Relaxed structures from a DFT study of a C dangling bond (backed by three Si) near the interface of SiO2 on the polar faces of 4H-SiC

They can include metastable forms and reference structures, such as a clean host or a free molecule. Learned potentials proposed many of the starting structures, and made any amorphous part.

A reaction's end (C91ClH7O63Si120), relaxed in HSE06:
282
Lattice="11.0972 0 0 -0.4268 11.089 0 -0.8096 0.6209 25.9901" pbc="T T T"
C 4.042 4.628 0.516
C 4.929 1.639 0.649
C 3.171 7.625 0.631
C 6.156 6.848 0.697
C 8.272 9.021 0.71
C 10.853 0.109 0.791
C 7.982 0.979 0.761
C 1.883 2.375 0.781
C 10.008 3.046 0.808
C 7.06 3.864 0.828
C 0.992 5.303 0.758
C 9.201 6.049 0.805
C 0.184 8.285 0.818
C 5.311 9.81 0.806
C 2.315 10.564 0.783
Si 2.757 5.858 1.205
Si 3.62 2.893 1.251
Si 5.72 5.129 1.282
Si 7.863 7.305 1.338
Si 4.877 8.079 1.341
Si 7.04 10.296 1.321
Si 1.455 0.656 1.404
Si 6.605 2.12 1.35
Si 0.609 3.576 1.403
Si 8.778 4.318 1.442
Si 1.896 8.818 1.355
Si 9.982 9.496 1.387
Si 4.035 11.039 1.369
Si 9.636 1.351 1.52
Si -0.217 6.581 1.454
C 2.764 5.839 3.146
C 6.61 2.131 3.236
C 3.627 2.889 3.174
C 5.742 5.091 3.185
C 7.884 7.304 3.229
C 4.886 8.059 3.224
C 1.912 8.799 3.242
C 7.04 10.291 3.223
C 4.042 11.03 3.249
C 1.474 0.662 3.28
C 0.627 3.603 3.28
C 8.751 4.35 3.296
C -0.212 6.565 3.305
C 10.004 9.512 3.27
C 9.614 1.381 3.355
Si 5.32 3.37 3.841
Si 2.35 4.119 3.833
Si 4.46 6.329 3.83
Si 6.6 8.553 3.846
Si 6.178 0.412 3.874
Si 3.19 1.169 3.867
Si 0.219 1.889 3.939
Si 8.311 2.619 3.904
Si 10.461 4.84 3.914
Si 7.447 5.586 3.86
Si 1.506 7.068 3.864
Si 9.587 7.795 3.895
Si 3.614 9.298 3.871
Si 0.623 10.018 3.89
Si 8.735 10.741 3.914
C 5.322 3.371 5.742
C 2.351 4.118 5.741
C 7.447 5.588 5.749
C 4.463 6.332 5.731
C 6.596 8.553 5.742
C 6.175 0.408 5.762
C 3.191 1.165 5.767
C 0.208 1.891 5.809
C 8.302 2.623 5.78
C 10.452 4.843 5.785
C 1.501 7.067 5.756
C 9.589 7.799 5.776
C 3.614 9.296 5.764
C 0.627 10.021 5.782
C 8.731 10.746 5.791
Si 1.488 0.661 6.411
Si 9.585 1.387 6.394
Si 6.591 2.129 6.383
Si 3.62 2.885 6.39
Si 0.648 3.622 6.391
Si 8.733 4.354 6.378
Si 5.736 5.101 6.363
Si 2.77 5.836 6.387
Si -0.209 6.573 6.379
Si 7.87 7.319 6.369
Si 4.891 8.058 6.375
Si 1.914 8.792 6.395
Si 10.016 9.523 6.406
Si 7.021 10.268 6.401
Si 4.042 11.018 6.396
C 5.73 5.106 8.244
C 7.866 7.327 8.241
C 1.484 0.665 8.297
C 9.58 1.386 8.262
C 6.584 2.121 8.263
C 3.619 2.881 8.287
C 0.65 3.624 8.264
C 8.735 4.353 8.254
C 2.765 5.837 8.282
C -0.207 6.579 8.251
C 4.89 8.059 8.267
C 1.912 8.793 8.283
C 10.015 9.53 8.287
C 7.018 10.274 8.29
C 4.039 11.016 8.29
Si 6.995 3.853 8.838
Si 9.167 6.111 8.828
Si 7.877 0.913 8.919
Si 4.886 1.647 8.943
Si 1.915 2.397 8.928
Si 10.044 3.101 8.852
Si 4.038 4.604 8.919
Si 1.057 5.343 8.914
Si 6.168 6.826 8.89
Si 3.193 7.562 8.919
Si 0.202 8.297 8.906
Si 8.3 9.041 8.907
Si 5.312 9.779 8.924
Si 2.336 10.518 8.919
Si -0.66 11.262 8.912
C 10.054 3.091 10.71
C 6.984 3.844 10.686
C 9.164 6.118 10.674
C 7.879 0.92 10.826
C 1.91 2.407 10.83
C 4.04 4.606 10.823
C 1.053 5.34 10.82
C 6.167 6.827 10.785
C 3.194 7.565 10.821
C 0.196 8.292 10.793
C 8.296 9.042 10.798
C 5.31 9.781 10.826
C 2.329 10.521 10.804
C -0.667 11.271 10.8
C 4.881 1.647 10.869
Si 8.733 4.351 11.092
Si 1.473 0.673 11.407
Si 5.772 5.09 11.389
Si -0.257 6.558 11.398
Si 7.883 7.296 11.389
Si 1.898 8.797 11.42
Si 10.014 9.54 11.396
Si 7.02 10.277 11.44
Si 9.587 1.423 11.454
Si 6.606 2.162 11.452
Si 3.602 2.899 11.501
Si 0.604 3.619 11.456
Si 2.766 5.841 11.452
Si 4.902 8.058 11.464
Si 4.022 10.995 11.481
C 8.737 4.336 12.814
C 1.474 0.677 13.262
C 5.817 5.08 13.266
C -0.287 6.529 13.297
C 7.899 7.266 13.282
C 1.877 8.795 13.292
C 10.015 9.555 13.263
C 7.018 10.278 13.327
C 9.581 1.451 13.426
C 6.619 2.176 13.383
C 0.562 3.624 13.404
C 2.783 5.858 13.352
C 4.917 8.054 13.403
C 4.017 10.978 13.401
C 3.58 2.921 13.459
Si 10.192 4.789 13.842
Si 7.637 5.434 13.79
Si 9.594 7.812 13.847
Si 8.355 2.879 13.873
Si 4.552 6.297 13.917
Si 1.42 7.07 13.891
Si 0.616 10.045 13.881
Si 8.727 10.773 13.927
Si 6.166 0.428 13.965
Si 3.158 1.147 13.958
Si 0.222 1.872 13.987
Si 5.346 3.415 13.959
Si 2.242 4.197 14.035
Si 6.662 8.524 13.958
Si 3.553 9.214 14.035
C 8.719 4.404 15.13
H 1.263 7.142 15.338
O 4.783 6.165 15.545
O 9.534 7.944 15.476
O 0.665 10.217 15.524
O 6.051 0.437 15.58
O 2.946 1.03 15.586
O 0.419 1.661 15.646
O 5.506 3.634 15.588
O 1.978 4.495 15.646
O 6.986 8.561 15.587
O 8.731 10.512 15.556
O 3.323 8.941 15.653
Si 8.48 9.003 16.123
Si 1.52 0.55 16.21
H 8.702 4.445 16.215
Si 5.168 4.918 16.513
Si 6.19 0.763 17.141
H 10.375 1.777 17.096
Si 2.381 5.145 17.083
O 2.433 6.759 17.085
Si 3.058 8.258 17.115
O 7.426 1.782 17.313
O 3.858 4.573 17.391
O 4.859 1.494 17.719
O 6.243 5.291 17.652
O 8.729 8.955 17.691
O 4.504 8.209 17.821
O 1.211 11.508 17.809
O 6.022 10.429 17.88
O 9.988 1.559 17.952
O 2.05 9.107 18.054
O 1.477 4.601 18.305
Si 8.573 2.165 18.382
O 8.67 3.788 18.504
O 8.901 6.489 18.697
Si 5.546 9.094 18.665
Si 8.364 8 18.937
Si 1.452 10.334 18.926
Si 4.513 2.238 19.12
O 6.756 8.102 19.06
Si 5.836 5.057 19.244
O 2.951 2.615 19.256
O 5.434 3.508 19.411
Si 8.649 5.084 19.475
Si 1.848 3.722 19.63
O 0.035 10.049 19.634
H 4.79 5.962 19.709
O 8.13 1.466 19.773
O 4.842 9.577 20.023
O 7.178 5.242 20.13
O 0.488 3.026 20.162
O 2.482 10.672 20.15
O 4.93 1.181 20.255
O 9.045 8.592 20.261
O 9.741 4.865 20.633
Si 4.024 10.797 20.671
O 2.409 4.673 20.846
Si 10.071 9.709 20.803
Si 8.637 1.173 21.272
Si -0.554 3.611 21.271
O 9.204 10.982 21.296
O 9.508 2.468 21.714
O 1.044 6.736 21.701
Si 1.609 5.274 22.128
O -0.228 9.06 22.053
O 7.319 0.96 22.212
O 4.457 10.759 22.23
O 0.385 4.24 22.442
Si 0.231 7.683 22.733
Si 5.597 11.554 23.079
O 10.034 6.843 23.238
O 2.417 5.526 23.502
O 5.246 1.618 23.891
O 1.209 7.959 23.996
O 9.12 4.427 24.053
O 3.966 3.716 24.2
O 4.862 6.106 24.244
O 9.819 2.054 24.322
O 6.696 8.22 24.32
O 3.983 8.369 24.302
O 6.124 10.61 24.264
O 2.595 1.595 24.387
O 2.364 10.166 24.358
O 8.688 10.389 24.352
O -0.031 11.228 24.379
Si 9.711 5.879 24.485
Si 3.555 5.196 24.596
Si 4.041 2.229 24.753
Si 5.287 7.557 24.819
Si 2.458 8.617 24.772
Si 7.3 9.679 24.839
Si 1.464 11.343 24.933
Si 9.598 11.647 24.913
Si 8.821 3.13 25.051
Cl 6.634 4.382 25.059
O 0.009 5.711 25.328
O 7.679 1.838 25.398
O 8.633 6.716 25.375
H 0.987 3.002 25.677
H -0.647 8.86 25.714
H 4.49 10.447 25.704
